Trigonal NbBS from first principles

This crystal was built from NbBSe (R-3m; itself a constructed crystal) by replacing Se by S.

The geometry is from r2SCAN+D3(BJ) (our DFT code, 500 eV cutoff) under symmetry constraints. Single-point runs followed with RPA@r2SCAN (VASP). Values from rVV10 (our DFT code) follow a separate relaxation.

Computing times, on virtual CPUs of a shared AMD EPYC server
Method | k-points | One run
r2SCAN+D3(BJ) (our DFT code) | 13×13×13 | 71 s on 1 CPU
rVV10 (our DFT code) | 13×13×13 | 44 s on 1 CPU
SCAN+rVV10 (VASP) | 13×13×13 | not given
r2SCAN+D3(BJ)-ATM (our DFT code) | 13×13×13 | 33 s on 1 CPU
RPA@r2SCAN (VASP) | n/a | not given
PBEsol+DMFT (w2dynamics) | 12×12×12 | not given
One run is the wall time to compute the 6-atom cell from scratch, at fixed geometry with those k-points, plus any analysis of its bands, orbitals and charges, which differs between methods. The RPA's time for a cell covers about twenty starts of its program, on the primitive cell and several k-meshes, which count as one run. DMFT's k-points and times are for primitive cells, which can have fewer atoms, and one run covers its bands and all the iterations of its loop.

The formation energy's elemental references include the S8 molecule. The RPA's numerical error is about 5 meV per atom in a crystal with a clear gap and 15 in one without, or at times three times that, so it doesn't resolve smaller differences. The density of states is a broadened average over interpolated bands, and can be 20% or more from the value at the Fermi level itself.

The crystal is trigonal (R-3m). Its primitive cell in POSCAR format:
NbBS
1.0
2.7649 0 -1.5963
0 0 3.1926
-0.9216 -9.4666 -1.5963
B S Nb
2 2 2
Direct
0.6664 0.3329 0.9993
0.3336 0.6671 0.0007
0.7799 0.5598 0.3397
0.2201 0.4402 0.6603
0.9443 0.8885 0.8328
0.0557 0.1115 0.1672

Formation energy (eV/atom): r2SCAN+D3(BJ) gives −1.097, rVV10 gives −0.964, RPA@r2SCAN gives −1.058
Volume per atom (Å³): r2SCAN+D3(BJ) gives 13.93, rVV10 gives 14.34
Bulk modulus (GPa): rVV10 gives 84
Density of states at E_F (states/eV per atom): r2SCAN+D3(BJ) gives 0.19, rVV10 gives 0.21
Shear modulus (GPa): rVV10 gives 50
Highest phonon at Γ (cm⁻¹): r2SCAN+D3(BJ) gives 710, rVV10 gives 670

It has no band gap in r2SCAN+D3(BJ), and the states at the Fermi level are mainly Nb d. Dynamical mean-field theory (PBEsol+DMFT in w2dynamics; U = 3 eV and J = 0.48 eV on Nb d; a static U of 3 eV on S p) describes the paramagnet at 600 K. Such results depend on U and J, and some true Mott insulators stay metals. The paramagnet is a Fermi liquid. It has a mass enhancement of 1.1 and no large unscreened d moment.

At 0 K, r2SCAN+D3(BJ) finds no imaginary vibration at the zone centre.